Relaxed structures from a DFT study of the intrinsic stacking fault on (111) in a random diamond-cubic Si0.333Ge0.667 alloy

They can include metastable forms and reference structures, such as a clean host or a free molecule. Learned potentials proposed many of the starting structures, and made any amorphous part.

The alloy (Ge96Si48), relaxed in r2SCAN:
144
Lattice="11.8613 -6.8481 0 0 13.6963 0 0 -2.2827 19.4072" pbc="T T T"
Ge 9.85 -5.708 0.364
Si 3.939 -2.296 0.424
Si 7.885 -2.268 0.381
Ge 11.852 -2.274 0.438
Ge 1.995 1.149 0.412
Si 5.93 1.137 0.395
Ge 9.879 1.176 0.431
Si 3.963 4.601 0.438
Ge 7.932 4.574 0.363
Ge 2.008 8.005 0.39
Ge 5.926 7.957 0.37
Ge 0.011 11.357 0.378
Ge 9.903 -5.694 2.805
Si 3.945 -2.293 2.791
Ge 7.917 -2.264 2.783
Ge 2.016 1.163 2.85
Ge 5.908 1.16 2.797
Si 9.912 1.16 2.842
Si 0.032 4.593 2.836
Si 3.945 4.581 2.819
Ge 7.877 4.58 2.812
Ge 5.912 7.948 2.818
Ge 1.932 7.963 2.844
Ge 0.001 11.352 2.834
Ge 7.901 -4.568 3.614
Ge 5.895 -1.155 3.616
Ge 9.928 -1.116 3.638
Ge 0.018 2.329 3.631
Si 3.968 2.34 3.602
Ge 7.93 2.27 3.62
Si 1.982 5.678 3.6
Si 5.893 5.68 3.614
Ge 9.887 5.703 3.631
Ge 3.932 9.148 3.613
Ge 1.995 -1.166 3.651
Si 11.833 2.245 3.676
Si 5.927 -1.149 6.015
Ge 3.963 2.293 6.008
Ge 1.93 5.722 6.009
Ge 5.964 5.72 6.022
Ge 7.915 -4.579 6.054
Si 1.944 -1.148 6.06
Si 9.916 -1.129 6.052
Ge 0.004 2.253 6.073
Ge 7.942 2.283 6.068
Si 11.827 2.253 6.053
Ge 9.904 5.692 6.076
Ge 3.934 9.162 6.056
Si 0.017 -0.017 6.847
Ge 3.946 -0.034 6.805
Ge 7.91 -0.049 6.819
Si 9.917 3.403 6.834
Si 7.933 6.849 6.839
Ge 3.944 6.852 6.832
Ge 5.934 -3.388 6.859
Ge 9.893 -3.393 6.865
Si 11.833 0.015 6.861
Ge 1.979 3.435 6.889
Ge 5.943 3.427 6.891
Ge 1.915 10.279 6.87
Ge 9.891 3.398 9.231
Si 0.016 6.808 9.242
Ge 7.942 6.868 9.238
Ge 11.839 -6.82 9.255
Ge 5.957 -3.395 9.308
Ge 9.899 -3.409 9.316
Ge 7.905 -0.051 9.269
Ge 3.94 0.01 9.252
Si 5.892 3.442 9.292
Si 1.98 3.476 9.296
Ge 3.944 6.815 9.275
Si 1.968 10.257 9.274
Ge 9.916 1.091 10.044
Si 9.883 -5.692 10.103
Ge 3.917 -2.29 10.11
Si 7.925 -2.287 10.142
Ge 1.967 1.2 10.065
Ge 5.934 1.162 10.072
Si 3.942 4.545 10.068
Si 0.03 4.584 10.067
Ge 7.886 4.557 10.057
Ge 1.946 7.988 10.093
Ge 5.937 7.982 10.075
Ge 0.02 11.407 10.072
Si 9.853 -5.684 12.497
Si 3.933 -2.284 12.536
Si 7.931 -2.304 12.521
Ge 11.829 -2.292 12.501
Ge 1.993 1.125 12.525
Ge 5.909 1.099 12.537
Ge 9.885 1.125 12.504
Ge 3.939 4.58 12.49
Ge 7.916 4.609 12.523
Si 1.987 8.028 12.526
Ge 5.959 7.988 12.533
Ge 0.036 11.4 12.535
Ge 11.819 -6.823 13.319
Ge 5.938 -3.388 13.312
Si 9.849 -3.444 13.32
Si 3.937 -0.05 13.309
Ge 5.925 3.425 13.334
Ge 9.889 3.414 13.336
Ge 0.036 6.872 13.337
Si 7.938 6.883 13.323
Si 2.015 10.263 13.31
Ge 7.922 -0.053 13.371
Ge 1.971 3.423 13.359
Ge 3.938 6.876 13.362
Si 9.851 -3.432 15.725
Ge 3.954 -0.004 15.726
Ge 1.994 10.258 15.73
Ge 11.811 -6.804 15.784
Ge 5.976 -3.431 15.779
Si 7.946 -0.043 15.802
Ge 11.849 0 15.801
Si 1.969 3.449 15.772
Ge 5.921 3.425 15.789
Ge 9.872 3.368 15.796
Si 3.978 6.856 15.794
Ge 7.906 6.891 15.755
Ge 11.831 -2.328 16.547
Si 9.852 -5.643 16.561
Ge 3.971 -2.29 16.584
Si 7.948 -2.284 16.568
Ge 5.964 1.106 16.572
Si 9.862 1.097 16.608
Ge 1.981 1.188 16.571
Ge 3.919 4.58 16.611
Ge 7.909 4.584 16.601
Ge 2.014 7.973 16.618
Si 5.913 7.987 16.566
Ge 0.002 11.411 16.569
Ge 9.845 -5.669 18.967
Ge 3.98 -2.31 19.029
Ge 7.893 -2.283 18.987
Ge 11.858 -2.269 18.994
Ge 5.902 1.128 19.022
Si 9.886 1.132 18.971
Ge 2.01 1.178 19.022
Si 3.953 4.537 19.02
Si 7.897 4.561 18.991
Si 2.023 7.999 19.02
Ge 5.915 8.005 18.986
Ge 0.007 11.401 19.006

The alloy (Ge96Si48), relaxed in r2SCAN:
144
Lattice="11.8613 -6.8481 0 0 13.6963 0 1.9769 1.1414 19.4073" pbc="T T T"
Si 7.885 -2.271 0.382
Ge 11.847 -2.278 0.437
Ge 1.993 1.145 0.408
Si 5.926 1.136 0.392
Ge 9.879 1.176 0.428
Ge 11.871 4.507 0.379
Si 3.963 4.602 0.439
Ge 7.931 4.573 0.365
Ge 2.012 8.002 0.391
Ge 5.922 7.953 0.373
Ge 9.847 7.985 0.367
Si 3.938 11.398 0.423
Ge 7.918 -2.266 2.785
Si 11.891 -2.257 2.835
Ge 2.016 1.16 2.847
Ge 5.906 1.159 2.793
Si 9.912 1.161 2.839
Ge 11.861 4.504 2.834
Si 3.945 4.582 2.819
Ge 7.876 4.58 2.814
Ge 5.909 7.946 2.82
Ge 1.935 7.962 2.844
Ge 9.902 8.001 2.808
Si 3.945 11.404 2.791
Ge 11.88 -4.519 3.63
Ge 5.897 -1.152 3.616
Ge 9.928 -1.113 3.637
Si 3.967 2.341 3.599
Ge 7.929 2.269 3.616
Si 1.982 5.678 3.598
Si 5.893 5.682 3.618
Ge 9.886 5.704 3.634
Ge 3.932 9.15 3.615
Ge 7.901 9.127 3.617
Si 11.836 2.246 3.672
Ge 1.996 12.53 3.652
Si 5.931 -1.144 6.016
Si 9.916 -1.126 6.05
Ge 3.964 2.294 6.005
Si 11.83 2.257 6.049
Ge 1.931 5.723 6.007
Ge 5.965 5.725 6.025
Ge 11.868 -4.592 6.073
Ge 7.943 2.282 6.063
Ge 9.903 5.695 6.08
Ge 7.917 9.118 6.058
Ge 3.934 9.164 6.057
Si 1.946 12.548 6.062
Ge 3.947 -0.033 6.805
Ge 7.913 -0.046 6.828
Si 9.916 3.401 6.828
Si 11.88 6.833 6.844
Ge 3.942 6.853 6.837
Ge 9.895 -3.39 6.863
Si 11.832 0.018 6.851
Ge 1.982 3.437 6.892
Ge 5.944 3.429 6.881
Si 7.932 6.849 6.852
Ge 1.916 10.279 6.878
Ge 5.934 10.31 6.853
Si 11.876 -0.038 9.227
Ge 9.889 3.393 9.223
Ge 11.842 6.876 9.248
Ge 9.901 -3.405 9.315
Ge 3.94 0.01 9.252
Ge 7.909 -0.049 9.283
Si 5.894 3.441 9.278
Si 1.984 3.476 9.3
Ge 3.939 6.815 9.282
Ge 7.942 6.865 9.257
Si 1.967 10.256 9.288
Ge 5.954 10.304 9.297
Si 7.919 -2.293 10.139
Si 11.894 -2.253 10.058
Ge 9.929 1.093 10.056
Ge 1.967 1.198 10.067
Ge 5.931 1.168 10.068
Si 3.951 4.542 10.068
Ge 7.887 4.543 10.059
Ge 11.872 4.558 10.062
Ge 1.934 7.982 10.102
Ge 5.93 7.991 10.074
Si 9.892 8.007 10.099
Ge 3.921 11.406 10.116
Si 7.927 -2.307 12.516
Ge 11.836 -2.253 12.491
Ge 1.995 1.123 12.529
Ge 5.914 1.134 12.534
Ge 9.932 1.112 12.523
Ge 7.89 4.542 12.528
Ge 3.977 4.554 12.492
Ge 11.855 4.564 12.518
Si 1.942 7.978 12.54
Ge 5.918 8.016 12.53
Si 9.883 8.033 12.49
Si 3.959 11.433 12.542
Si 9.864 -3.423 13.292
Si 3.953 -0.033 13.312
Ge 7.93 -0.044 13.32
Ge 1.971 3.431 13.329
Si 5.923 3.411 13.321
Ge 3.922 6.861 13.343
Ge 7.932 6.873 13.313
Ge 11.824 6.869 13.323
Ge 2.004 10.265 13.332
Si 11.887 0.003 13.361
Ge 9.889 3.403 13.383
Ge 5.94 10.321 13.363
Ge 9.874 -3.386 15.735
Ge 3.963 -0.014 15.729
Ge 5.932 3.428 15.733
Ge 7.956 -0.021 15.785
Si 11.837 -0.006 15.75
Si 9.919 3.384 15.81
Ge 1.936 3.469 15.79
Ge 11.84 6.802 15.788
Si 3.942 6.869 15.762
Ge 7.909 6.851 15.774
Ge 1.961 10.27 15.8
Si 5.96 10.288 15.795
Si 7.893 -2.291 16.579
Si 11.826 -2.228 16.552
Ge 1.974 1.139 16.569
Ge 5.948 1.132 16.572
Si 9.924 1.139 16.569
Ge 7.942 4.537 16.576
Si 11.837 4.528 16.603
Ge 3.96 4.615 16.579
Ge 1.953 7.946 16.562
Ge 5.899 8.003 16.593
Ge 9.884 8.013 16.606
Ge 3.988 11.397 16.616
Ge 7.893 -2.272 18.994
Ge 11.817 -2.252 18.962
Ge 1.98 1.127 19.006
Ge 5.957 1.112 19.02
Ge 9.868 1.14 18.988
Ge 3.987 4.602 19.028
Ge 7.878 4.555 19.024
Si 11.863 4.559 18.968
Ge 1.978 8.002 19.003
Si 5.93 7.959 19.008
Si 9.872 7.985 18.995
Si 3.999 11.421 19.019

The alloy (Ge96Si48), relaxed in r2SCAN:
144
Lattice="11.8613 -6.8481 0 0 13.6963 0 -1.9769 1.1414 19.407" pbc="T T T"
Si 7.889 -2.271 0.38
Ge 1.996 1.147 0.413
Si 5.928 1.136 0.391
Ge 9.882 1.174 0.427
Ge -0.009 4.571 0.438
Si 3.962 4.598 0.443
Ge 7.933 4.574 0.364
Ge 2.012 8.005 0.388
Ge 5.929 7.952 0.375
Ge 9.847 7.983 0.366
Ge 0.014 11.356 0.378
Si 3.939 11.399 0.422
Ge 9.901 -5.697 2.807
Ge 7.92 -2.265 2.783
Ge 5.908 1.159 2.793
Si 9.913 1.159 2.839
Si 0.033 4.592 2.837
Si 3.944 4.581 2.823
Ge 7.877 4.581 2.813
Ge 5.914 7.946 2.821
Ge 1.933 7.964 2.842
Ge 0.002 11.352 2.835
Si 3.944 11.403 2.79
Ge 2.016 1.161 2.85
Ge 5.894 -1.153 3.612
Ge 9.928 -1.115 3.638
Ge 0.015 2.33 3.63
Si 3.967 2.339 3.6
Ge 7.929 2.271 3.616
Si 1.981 5.681 3.602
Si 5.892 5.681 3.618
Ge 9.886 5.702 3.634
Ge 3.931 9.148 3.613
Ge 7.901 9.129 3.617
Si -0.028 9.094 3.674
Ge 1.996 12.532 3.651
Si 5.926 -1.144 6.013
Ge 3.962 2.291 6.004
Ge 1.928 5.727 6.011
Ge 5.962 5.724 6.025
Si 9.915 -1.127 6.051
Ge 0.001 2.257 6.074
Ge 7.942 2.285 6.064
Ge 9.901 5.692 6.08
Si -0.036 9.105 6.05
Ge 7.916 9.119 6.057
Ge 3.932 9.163 6.056
Si 1.945 12.55 6.06
Ge 5.933 -3.386 6.85
Ge 3.947 -0.034 6.813
Ge 7.911 -0.046 6.816
Si 9.917 3.401 6.838
Ge 3.943 6.852 6.842
Si 7.931 6.85 6.847
Si 0.018 13.68 6.839
Ge 9.891 -3.39 6.875
Ge 1.981 3.436 6.882
Ge 5.941 3.427 6.88
Si -0.033 6.867 6.859
Ge 1.914 10.281 6.87
Ge -0.018 0.024 9.242
Ge 9.891 3.393 9.237
Si 0.011 6.813 9.238
Ge 7.943 6.867 9.249
Ge 5.955 -3.391 9.292
Ge 9.898 -3.406 9.332
Ge 3.942 0.008 9.265
Ge 7.906 -0.047 9.266
Si 5.891 3.438 9.278
Si 1.986 3.473 9.286
Ge 3.944 6.814 9.288
Si 1.968 10.259 9.275
Ge 7.879 4.547 10.047
Si 9.895 -5.699 10.1
Si 7.912 -2.281 10.142
Ge 9.914 1.088 10.065
Ge 1.963 1.2 10.064
Ge 5.938 1.168 10.072
Si 3.949 4.535 10.071
Si 0.042 4.59 10.054
Ge 1.938 7.991 10.09
Ge 5.938 7.995 10.076
Ge 0.021 11.409 10.073
Ge 3.919 11.399 10.113
Si 9.906 -5.715 12.492
Si 7.876 -2.27 12.524
Ge 1.951 1.149 12.528
Ge 5.961 1.11 12.536
Ge 9.866 1.105 12.536
Ge 3.929 4.541 12.499
Ge 0.026 4.562 12.482
Ge 7.897 4.567 12.507
Si 1.963 8.009 12.519
Ge 5.936 8.045 12.535
Ge 0.021 11.443 12.536
Si 3.973 11.388 12.536
Si 5.932 -3.372 13.318
Ge 9.856 -3.431 13.288
Si -0.027 0.025 13.305
Ge 3.951 -0.043 13.324
Si 1.969 3.416 13.311
Ge 9.885 3.424 13.339
Ge 3.924 6.869 13.307
Ge 7.938 6.87 13.322
Si 7.908 -0.048 13.355
Ge 5.928 3.411 13.388
Ge 0.035 6.858 13.359
Ge 2.018 10.262 13.374
Si 7.878 -0.012 15.746
Ge 1.981 3.43 15.725
Ge 0.004 13.692 15.723
Ge 5.921 -3.376 15.753
Ge 9.842 -3.386 15.764
Ge 3.994 -0.019 15.788
Si 5.963 3.39 15.813
Ge 9.864 3.421 15.802
Ge 3.942 6.848 15.77
Ge 7.904 6.8 15.787
Si 0 6.868 15.773
Si 2.01 10.275 15.804
Ge 9.885 -5.703 16.578
Si 7.88 -2.229 16.557
Ge 1.989 1.137 16.571
Si 5.967 1.14 16.565
Ge 9.861 1.093 16.551
Ge 3.985 4.538 16.579
Si 7.884 4.529 16.608
Ge 0.004 4.609 16.571
Ge 1.947 8 16.618
Ge 5.931 8.008 16.587
Ge 0.035 11.399 16.603
Si 3.935 11.407 16.587
Ge 3.939 -2.271 19
Ge 7.871 -2.253 18.965
Ge 2.002 1.113 19.02
Ge 5.916 1.14 18.985
Ge 9.886 1.152 18.996
Ge 0.032 4.599 19.023
Ge 3.924 4.555 19.027
Si 7.91 4.559 18.971
Si 1.98 7.958 19.024
Si 5.92 7.982 18.981
Ge 9.89 7.978 19.012
Si 0.047 11.423 19.01

The alloy (Ge96Si48), relaxed in r2SCAN:
144
Lattice="11.8613 -6.8481 0 0 13.6963 0 1.9769 1.1414 19.4068" pbc="T T T"
Si 7.889 -2.271 0.39
Ge 11.848 -2.274 0.448
Ge 1.991 1.142 0.413
Si 5.923 1.137 0.408
Ge 9.876 1.176 0.424
Ge 11.875 4.509 0.388
Si 3.959 4.601 0.436
Ge 7.935 4.573 0.374
Ge 2.022 8.003 0.408
Ge 5.927 7.957 0.377
Ge 9.847 7.986 0.373
Si 3.938 11.396 0.417
Ge 7.92 -2.266 2.792
Si 11.89 -2.254 2.845
Ge 5.904 1.159 2.807
Si 9.908 1.16 2.838
Ge 11.863 4.506 2.841
Si 3.941 4.581 2.819
Ge 7.876 4.578 2.822
Ge 5.911 7.949 2.824
Ge 9.901 8.001 2.814
Si 3.944 11.401 2.788
Ge 2.015 1.159 2.852
Ge 1.938 7.961 2.858
Ge 11.878 -4.52 3.634
Ge 5.893 -1.156 3.618
Ge 9.926 -1.113 3.645
Si 3.963 2.341 3.605
Ge 7.928 2.267 3.626
Si 1.981 5.676 3.609
Si 5.89 5.681 3.616
Ge 9.885 5.703 3.64
Ge 7.899 9.127 3.624
Ge 3.934 9.15 3.623
Si 11.832 2.245 3.672
Ge 1.997 12.529 3.656
Si 5.927 -1.147 6.019
Ge 3.959 2.294 6.012
Si 11.826 2.255 6.049
Ge 1.93 5.722 6.018
Ge 5.962 5.724 6.024
Ge 11.864 -4.593 6.076
Si 9.914 -1.126 6.058
Ge 7.943 2.282 6.073
Ge 9.902 5.692 6.086
Ge 7.914 9.118 6.064
Ge 3.937 9.164 6.066
Si 1.945 12.549 6.065
Ge 3.947 -0.033 6.812
Ge 7.908 -0.048 6.83
Si 9.919 3.4 6.839
Si 7.931 6.849 6.849
Si 11.88 6.834 6.85
Ge 3.945 6.852 6.846
Ge 9.894 -3.391 6.87
Si 11.832 0.02 6.858
Ge 1.978 3.434 6.899
Ge 5.942 3.43 6.884
Ge 1.916 10.278 6.871
Ge 5.936 10.313 6.868
Si 11.876 -0.033 9.236
Ge 9.896 3.392 9.237
Ge 9.901 -3.408 9.323
Ge 3.941 0.01 9.261
Ge 7.905 -0.049 9.283
Si 5.891 3.443 9.283
Si 1.978 3.473 9.307
Ge 3.945 6.815 9.293
Ge 7.941 6.864 9.252
Ge 11.843 6.878 9.256
Si 1.969 10.256 9.276
Ge 5.958 10.309 9.315
Si 7.929 -2.288 10.147
Si 11.889 -2.251 10.059
Ge 9.919 1.087 10.057
Ge 1.969 1.195 10.077
Ge 5.932 1.172 10.07
Si 3.943 4.538 10.07
Ge 7.887 4.544 10.05
Ge 11.884 4.562 10.063
Ge 1.942 7.988 10.097
Ge 5.937 7.992 10.077
Si 9.886 8.002 10.102
Ge 3.913 11.405 10.114
Si 7.932 -2.299 12.509
Ge 11.826 -2.246 12.469
Ge 1.996 1.123 12.526
Ge 5.905 1.142 12.515
Ge 9.889 1.086 12.507
Ge 3.942 4.537 12.476
Ge 7.931 4.559 12.496
Ge 11.904 4.582 12.503
Si 1.983 7.992 12.512
Ge 5.961 8.03 12.517
Si 9.858 8.016 12.474
Si 3.923 11.415 12.52
Ge 11.83 -4.562 13.281
Ge 5.929 -1.192 13.281
Si 9.848 -1.169 13.34
Si 3.949 2.281 13.311
Ge 11.88 2.266 13.317
Ge 1.965 5.731 13.33
Ge 5.933 5.711 13.294
Ge 9.906 5.754 13.302
Ge 3.929 9.151 13.334
Si 7.943 9.159 13.291
Si 2.011 12.54 13.314
Ge 7.917 2.266 13.35
Ge 11.851 -4.504 15.748
Ge 5.972 -1.175 15.746
Si 9.884 -1.127 15.74
Ge 3.97 2.286 15.724
Ge 5.921 5.704 15.745
Ge 7.913 9.177 15.726
Ge 1.96 12.516 15.737
Si 7.948 2.251 15.769
Ge 11.824 2.282 15.78
Si 1.935 5.709 15.755
Ge 9.911 5.698 15.769
Si 3.939 9.117 15.763
Si 11.842 -2.22 16.529
Ge 1.975 1.139 16.543
Si 7.959 -2.257 16.553
Ge 5.974 1.138 16.554
Si 9.863 1.113 16.551
Ge 7.906 4.521 16.565
Si 11.861 4.549 16.586
Ge 3.906 4.588 16.563
Ge 1.981 7.973 16.554
Ge 5.912 8.009 16.581
Ge 9.883 8.006 16.591
Ge 3.97 11.374 16.596
Ge 7.901 -2.266 18.988
Ge 11.824 -2.249 18.96
Ge 1.976 1.127 19.001
Ge 5.958 1.112 19.021
Ge 9.855 1.137 18.99
Ge 3.977 4.597 19.028
Ge 7.879 4.553 19.031
Si 11.869 4.563 18.969
Ge 1.987 8.007 19.011
Si 5.937 7.962 19.011
Si 9.872 7.982 18.997
Si 3.996 11.414 19.018

The alloy (Ge96Si48), relaxed in r2SCAN:
144
Lattice="11.8613 -6.8481 0 0 13.6963 0 -1.9769 1.1414 19.4066" pbc="T T T"
Si 7.893 -2.272 0.376
Ge 1.993 1.148 0.406
Si 5.921 1.141 0.403
Ge 9.878 1.174 0.435
Ge -0.008 4.572 0.447
Ge 7.933 4.576 0.363
Ge 2.018 8 0.392
Ge 5.934 7.952 0.384
Ge 9.844 7.982 0.383
Ge 0.011 11.356 0.388
Si 3.937 11.397 0.427
Si 3.958 4.599 0.452
Ge 9.9 -5.698 2.821
Ge 7.923 -2.266 2.782
Ge 2.017 1.162 2.847
Ge 5.905 1.161 2.804
Si 9.912 1.159 2.845
Si 0.034 4.593 2.844
Si 3.942 4.58 2.83
Ge 7.877 4.58 2.814
Ge 5.916 7.947 2.828
Ge 1.937 7.96 2.847
Ge 0.002 11.352 2.842
Si 3.946 11.402 2.794
Ge 5.899 -1.156 3.615
Ge 9.93 -1.116 3.644
Ge 0.019 2.329 3.634
Si 3.965 2.339 3.609
Ge 7.93 2.27 3.623
Si 1.983 5.678 3.612
Si 5.894 5.68 3.618
Ge 9.886 5.7 3.642
Ge 3.935 9.148 3.619
Ge 7.902 9.13 3.626
Si -0.025 9.092 3.675
Ge 1.997 12.532 3.653
Si 5.93 -1.147 6.017
Ge 3.96 2.291 6.013
Ge 1.93 5.725 6.021
Ge 5.964 5.723 6.025
Si 9.915 -1.127 6.057
Ge 0.004 2.256 6.078
Ge 7.943 2.283 6.071
Ge 9.903 5.69 6.089
Si -0.033 9.103 6.051
Ge 7.915 9.12 6.065
Ge 3.936 9.162 6.062
Si 1.945 12.55 6.062
Ge 3.948 -0.035 6.809
Ge 7.909 -0.046 6.828
Si 9.918 3.399 6.841
Ge 3.946 6.851 6.845
Si 0.017 13.682 6.85
Ge 5.933 -3.385 6.866
Ge 9.892 -3.391 6.874
Ge 1.977 3.436 6.898
Ge 5.94 3.429 6.883
Si 7.93 6.85 6.851
Si -0.032 6.868 6.863
Ge 1.914 10.28 6.87
Ge 9.893 3.392 9.239
Si 0.01 6.817 9.242
Ge 5.953 -3.391 9.313
Ge 9.897 -3.407 9.328
Ge -0.02 0.03 9.256
Ge 3.941 0.008 9.256
Ge 7.903 -0.047 9.281
Si 5.887 3.441 9.28
Si 1.978 3.474 9.306
Ge 3.944 6.813 9.291
Ge 7.936 6.865 9.253
Si 1.967 10.259 9.275
Ge 7.882 4.544 10.046
Si 9.884 -5.695 10.101
Si 7.921 -2.286 10.144
Ge 9.914 1.09 10.069
Ge 1.971 1.195 10.069
Ge 5.93 1.171 10.066
Si 3.944 4.538 10.074
Si 0.028 4.596 10.062
Ge 1.944 7.99 10.089
Ge 5.933 7.99 10.085
Ge 0.021 11.411 10.067
Ge 3.915 11.404 10.111
Si 9.858 -5.684 12.472
Si 7.924 -2.296 12.505
Ge 2 1.123 12.515
Ge 5.902 1.143 12.511
Ge 9.883 1.091 12.523
Ge 3.947 4.536 12.482
Ge -0.031 4.599 12.472
Ge 7.925 4.559 12.488
Si 1.988 7.994 12.501
Ge 5.956 8.028 12.528
Ge 0.042 11.429 12.51
Si 3.927 11.419 12.517
Si 7.942 -4.535 13.279
Si 2.016 -1.153 13.303
Ge 5.925 -1.183 13.296
Si 9.845 -1.175 13.328
Ge -0.026 2.278 13.274
Si 3.949 2.278 13.313
Ge 1.972 5.738 13.321
Ge 5.937 5.708 13.316
Ge 9.896 5.747 13.3
Ge 0.029 9.109 13.314
Ge 3.924 9.158 13.341
Ge 7.901 2.275 13.36
Ge 7.911 -4.512 15.709
Si 9.851 -1.151 15.717
Ge 0.006 2.291 15.74
Ge 3.993 2.272 15.728
Si 1.975 5.724 15.739
Ge 2.019 12.518 15.721
Ge 5.941 -1.14 15.773
Si 7.873 2.289 15.784
Ge 5.947 5.695 15.778
Ge 9.851 5.678 15.766
Ge -0.001 9.105 15.773
Si 3.943 9.159 15.776
Si 7.935 -2.254 16.538
Ge 9.834 1.115 16.537
Ge -0.008 4.619 16.539
Ge 2.002 1.123 16.556
Si 5.952 1.151 16.559
Si 7.895 4.52 16.588
Ge 3.913 4.574 16.561
Ge 2.009 7.968 16.601
Ge 5.917 8.025 16.559
Ge 9.872 7.992 16.562
Ge 0.014 11.407 16.598
Si 3.972 11.392 16.566
Ge 3.939 -2.271 18.997
Ge 7.882 -2.259 18.964
Ge 2.005 1.109 19.022
Ge 5.905 1.146 18.992
Ge 9.885 1.153 18.998
Ge 0.03 4.605 19.014
Ge 3.917 4.559 19.028
Si 7.913 4.555 18.971
Si 1.991 7.953 19.026
Si 5.924 7.986 18.977
Ge 9.88 7.978 19.014
Si 0.044 11.419 19.019

The alloy (Ge96Si48), relaxed in r2SCAN:
144
Lattice="11.8613 -6.8481 0 0 13.6963 0 0 -2.2827 19.4064" pbc="T T T"
Ge 9.846 -5.718 0.382
Si 3.937 -2.299 0.433
Si 7.885 -2.266 0.386
Ge 11.851 -2.269 0.433
Ge 1.994 1.142 0.417
Si 5.926 1.141 0.396
Ge 9.878 1.18 0.438
Si 3.96 4.598 0.445
Ge 7.935 4.568 0.376
Ge 2.014 8.004 0.408
Ge 5.928 7.957 0.366
Ge 0.011 11.353 0.378
Ge 9.9 -5.698 2.82
Si 3.945 -2.293 2.799
Ge 7.917 -2.262 2.789
Ge 5.905 1.163 2.799
Si 9.91 1.162 2.847
Si 0.032 4.599 2.835
Si 3.942 4.581 2.824
Ge 7.878 4.577 2.823
Ge 5.913 7.95 2.817
Ge 0 11.352 2.836
Ge 2.016 1.16 2.854
Ge 1.935 7.963 2.859
Ge 7.899 -4.565 3.621
Ge 5.894 -1.15 3.619
Ge 9.928 -1.112 3.641
Ge 0.018 2.333 3.63
Si 3.965 2.342 3.608
Ge 7.929 2.269 3.629
Si 1.982 5.679 3.609
Si 5.892 5.684 3.613
Ge 9.887 5.701 3.642
Ge 3.935 9.15 3.623
Ge 1.994 -1.165 3.657
Si 11.833 2.248 3.679
Si 5.928 -1.145 6.019
Ge 3.96 2.293 6.014
Ge 1.93 5.724 6.018
Ge 5.963 5.724 6.02
Ge 7.915 -4.576 6.063
Si 1.944 -1.148 6.066
Si 9.915 -1.126 6.055
Ge 0.004 2.257 6.074
Ge 7.942 2.282 6.076
Si 11.826 2.256 6.055
Ge 9.904 5.691 6.087
Ge 3.937 9.163 6.065
Si 0.018 -0.015 6.849
Ge 3.947 -0.035 6.812
Ge 7.909 -0.049 6.83
Si 9.917 3.4 6.845
Si 7.93 6.847 6.846
Ge 3.945 6.85 6.843
Ge 5.935 -3.384 6.866
Ge 9.894 -3.39 6.869
Si 11.83 0.018 6.86
Ge 1.977 3.436 6.899
Ge 5.941 3.43 6.885
Ge 1.915 10.277 6.874
Ge 9.892 3.392 9.243
Si 0.013 6.811 9.238
Ge 7.939 6.86 9.247
Ge 11.842 -6.822 9.256
Ge 5.957 -3.393 9.313
Ge 9.901 -3.408 9.322
Ge 7.904 -0.052 9.282
Ge 3.942 0.007 9.261
Si 5.889 3.441 9.283
Si 1.977 3.474 9.308
Ge 3.945 6.812 9.288
Si 1.968 10.254 9.279
Si 9.883 -5.694 10.091
Ge 3.915 -2.295 10.113
Si 7.927 -2.291 10.145
Ge 9.917 1.086 10.058
Ge 1.968 1.196 10.068
Ge 5.933 1.171 10.07
Si 3.944 4.539 10.072
Ge 7.882 4.544 10.057
Si 0.028 4.596 10.07
Ge 1.943 7.985 10.091
Ge 5.938 7.987 10.075
Ge 0.022 11.408 10.073
Si 9.854 -5.679 12.459
Si 3.928 -2.281 12.518
Si 7.93 -2.301 12.506
Ge 11.829 -2.247 12.485
Ge 1.996 1.126 12.514
Ge 5.907 1.145 12.518
Ge 9.887 1.087 12.507
Ge 3.945 4.541 12.478
Ge 7.923 4.561 12.504
Si 1.987 7.986 12.503
Ge 5.963 8.026 12.515
Ge 0.042 11.428 12.518
Ge 11.827 -4.573 13.276
Si 7.943 -4.539 13.289
Ge 5.932 -1.189 13.282
Si 9.842 -1.168 13.338
Si 2.019 -1.148 13.302
Si 3.946 2.284 13.302
Ge 1.973 5.734 13.34
Ge 5.929 5.713 13.321
Ge 9.897 5.762 13.294
Ge 0.025 9.1 13.316
Ge 3.93 9.147 13.324
Ge 7.918 2.268 13.361
Ge 11.817 -4.562 15.744
Ge 7.912 -4.545 15.728
Ge 2.002 -1.161 15.72
Ge 5.976 -1.172 15.749
Si 9.845 -1.123 15.733
Ge 3.961 2.297 15.71
Ge 11.839 2.235 15.777
Si 7.944 2.265 15.783
Si 1.967 5.715 15.765
Ge 5.916 5.74 15.784
Ge 9.876 5.753 15.758
Si 3.974 9.099 15.751
Ge 11.834 -2.234 16.529
Si 5.923 8.027 16.546
Si 9.862 -5.684 16.563
Ge 3.982 -2.338 16.564
Si 7.95 -2.274 16.554
Ge 1.977 1.146 16.557
Ge 5.957 1.148 16.554
Si 9.855 1.105 16.568
Ge 7.908 4.541 16.581
Ge 3.912 4.579 16.6
Ge 11.86 4.557 16.551
Ge 2.017 7.971 16.597
Ge 9.844 -5.681 18.98
Ge 3.981 -2.317 19.028
Ge 7.891 -2.278 18.988
Ge 5.901 1.136 19.022
Si 9.885 1.129 18.959
Ge 2.008 1.171 19.024
Si 3.951 4.532 19.024
Si 7.899 4.549 18.992
Ge 0.001 4.596 18.994
Si 2.026 7.991 19.02
Ge 5.914 8.014 18.985
Ge 0.002 11.401 19.007
